In2AlPTe3 (Cm)

In2AlPTe3 was derived from Ga2AlAsTe3 (Cm; itself a constructed crystal) by replacing As by P, then replacing Ga by In.

How was it computed?
Structure relaxed by r2SCAN in our DFT code. Relaxed separately: the hybrid HSE06 (our DFT code), PBEsol (our DFT code) and the machine-learned potential PET-OMat-S.

Computing times, on virtual CPUs of a shared AMD EPYC server
Method | k-points | One run
r2SCAN (our DFT code) | 7×7×4 | 1.8 min on 1 CPU
r2SCAN (VASP) | 7×7×4 | not given
PBEsol (our DFT code) | 7×7×4 | 63 s on 1 CPU
SCAN (GPAW) | 7×7×4 | not given
r2SCANh (our DFT code) | 4×4×2 | 1.7 min on 2 CPUs
HSE06 (our DFT code) | 4×4×2 | 1.8 min on 1 CPU
PET-OMat-S | n/a | under 1 s on 1 CPU
One run is the wall time to compute the 7-atom cell from scratch, at fixed geometry with those k-points, plus any analysis of its bands, orbitals and charges, which differs between methods. Semilocal runs correct the energies, forces and stresses of r2SCANh (our DFT code) and HSE06 (our DFT code) for a coarse k-mesh, and a single run's time leaves them out.

Spin-orbit coupling is left out of the properties listed below, though the crystal holds Te. The formation energy's elemental references include orthorhombic P. The HSE06 k-mesh is coarse, which can put its gap about 0.05 eV off.

Where are the atoms?
The crystal is monoclinic (Cm). Its primitive cell in fractional coordinates:
a, b, c = 7.427, 7.427, 7.394 Å; α, β, γ = 98.56°, 98.56°, 32.91°
Al 0.4988 0.4988 0.4629
In 0.9998 0.9998 0.0002
In 0.7537 0.7537 0.2515
P 0.9386 0.9386 0.3108
Te 0.6782 0.6782 0.567
Te 0.4175 0.4175 0.7719
Te 0.1971 0.1971 0.003

Al has 2 P at 2.48 and 2 Te at 2.55 to 2.72 Å; In has 1 P at 2.58 to 2.60 and 3 Te at 2.72 to 2.83 Å.

What does the calculation predict?
Property | r2SCAN | HSE06 | PBEsol | PET-OMat-S
Band gap (eV) | 0.35 | 0.71 | 0.06 | n/a
Formation energy (eV/atom) | −0.453 | −0.440 | −0.285 | −0.337
Volume per atom (Å³) | 31.27 | 31.08 | 30.11 | 31.93
Bulk modulus (GPa) | n/a | n/a | 38 | 30
Harmonic-mean electron mass (m_e) | 0.141 | 0.144 | n/a | n/a
Shear modulus (GPa) | n/a | n/a | 20 | 17

In r2SCAN the gap is direct; the valence edge is mainly Te p.

What is known of its stability?
At 0 K, r2SCAN finds no imaginary vibration at the zone centre.